Relaxed surfaces of VP2 (I4/mcm)

Miller indices refer to the conventional cell with roughly a = 5.3 Å, c = 6.0 Å. A slab's termination, or an adsorbate's site, needn't be the most stable one. Unless it was free, the lattice is the bulk crystal's, which may come from another functional.

A (112) slab (40 P and 20 V atoms), relaxed in r2SCAN:
60
Lattice="7.6953 0 0 0 9.5233 0 0 0 24.9106" pbc="T T F"
P 1.924 4.661 7.456
P 1.924 9.423 7.456
P 4.676 3.372 7.846
P 6.867 3.372 7.846
P 4.676 8.134 7.846
P 6.867 8.134 7.846
V 3.863 1.043 8.136
V 7.68 1.043 8.136
V 3.863 5.804 8.136
V 7.68 5.804 8.136
P 1.924 2.641 8.398
P 1.924 7.403 8.398
P 5.771 1.256 9.583
P 5.771 6.018 9.583
V 0 2.767 10.216
V 3.848 2.767 10.216
V 0 7.528 10.216
V 3.848 7.528 10.216
P 0.836 0.362 10.265
P 3.012 0.362 10.265
P 0.836 5.124 10.265
P 3.012 5.124 10.265
P 5.771 4.237 10.848
P 5.771 8.999 10.848
P 1.924 2.833 11.796
P 1.924 7.595 11.796
P 4.676 1.947 12.455
P 6.867 1.947 12.455
V 0 4.327 12.455
V 3.848 4.327 12.455
P 4.676 6.708 12.455
P 6.867 6.708 12.455
V 0 9.089 12.455
V 3.848 9.089 12.455
P 1.924 1.06 13.115
P 1.924 5.822 13.115
P 5.771 4.418 14.063
P 5.771 9.18 14.063
P 0.836 3.531 14.645
P 3.012 3.531 14.645
P 0.836 8.293 14.645
P 3.012 8.293 14.645
V 0 1.127 14.695
V 3.848 1.127 14.695
V 0 5.888 14.695
V 3.848 5.888 14.695
P 5.771 2.637 15.328
P 5.771 7.399 15.328
P 1.924 1.252 16.512
P 1.924 6.014 16.512
V 3.863 2.851 16.775
V 7.68 2.851 16.775
V 3.863 7.612 16.775
V 7.68 7.612 16.775
P 4.676 0.521 17.065
P 6.867 0.521 17.065
P 4.676 5.283 17.065
P 6.867 5.283 17.065
P 1.924 3.994 17.454
P 1.924 8.756 17.454

A (213) slab (64 P and 32 V atoms), relaxed in r2SCAN:
96
Lattice="9.5233 0 0 3.1091 11.7634 0 0 0 25.6811" pbc="T T F"
P 1.678 0.91 7.392
P 6.44 0.91 7.392
P 3.497 9.856 7.546
P 8.259 9.856 7.546
V 4.162 0.124 7.588
V 8.924 0.124 7.588
P 1.619 3.1 7.778
P 6.381 3.1 7.778
P 2.915 6.002 7.927
P 7.676 6.002 7.927
V 4.047 3.918 8.201
V 8.808 3.918 8.201
P 5.588 5.814 8.785
P 10.35 5.814 8.785
V 4.055 7.855 8.874
V 8.816 7.855 8.874
P 6.388 8.538 8.953
P 11.15 8.538 8.953
P 4.218 1.775 9.296
P 8.979 1.775 9.296
P 6.392 10.652 9.413
P 11.153 10.652 9.413
V 4.046 11.5 9.569
V 8.807 11.5 9.569
V 0.937 3.548 10.267
V 5.699 3.548 10.267
P 3.277 4.367 10.439
P 8.038 4.367 10.439
P 2.414 1.536 10.522
P 7.176 1.536 10.522
P 3.273 6.51 10.837
P 8.035 6.51 10.837
P 4.16 9.312 10.788
P 8.922 9.312 10.788
V 5.659 7.288 11.038
V 10.421 7.288 11.038
V 5.606 11.097 11.78
V 10.368 11.097 11.78
P 0.102 0.167 11.866
P 4.864 0.167 11.866
P 7.115 9.071 12.003
P 11.877 9.071 12.003
P 5.756 5.122 12.211
P 10.517 5.122 12.211
P 4.868 2.315 12.297
P 9.629 2.315 12.297
V 2.484 3.125 12.464
V 7.246 3.125 12.464
V 2.473 6.891 13.217
V 7.235 6.891 13.217
P 4.852 7.702 13.384
P 9.613 7.702 13.384
P 3.964 4.894 13.47
P 8.725 4.894 13.47
P 2.604 0.945 13.678
P 7.366 0.945 13.678
P 4.856 9.849 13.816
P 9.617 9.849 13.816
V 7.222 10.682 13.901
V 11.984 10.682 13.901
V 4.06 2.728 14.643
V 8.822 2.728 14.643
P 1.684 3.506 14.844
P 6.446 3.506 14.844
P 0.798 0.704 14.893
P 5.559 0.704 14.893
P 1.681 5.649 15.242
P 6.443 5.649 15.242
P 2.544 8.48 15.159
P 7.305 8.48 15.159
V 4.02 6.468 15.414
V 8.782 6.468 15.414
V 4.021 10.279 16.112
V 8.783 10.279 16.112
P 6.437 11.127 16.268
P 11.198 11.127 16.268
P 5.502 8.241 16.385
P 10.263 8.241 16.385
P 3.331 1.478 16.728
P 8.093 1.478 16.728
V 0.903 2.161 16.808
V 5.665 2.161 16.808
P 4.131 4.202 16.896
P 8.893 4.202 16.896
V 5.673 6.098 17.48
V 10.434 6.098 17.48
P 2.043 4.015 17.754
P 6.805 4.015 17.754
P 3.338 6.917 17.903
P 8.1 6.917 17.903
P 1.461 0.16 18.135
P 6.222 0.16 18.135
V 5.557 9.892 18.093
V 10.319 9.892 18.093
P 3.279 9.107 18.289
P 8.041 9.107 18.289
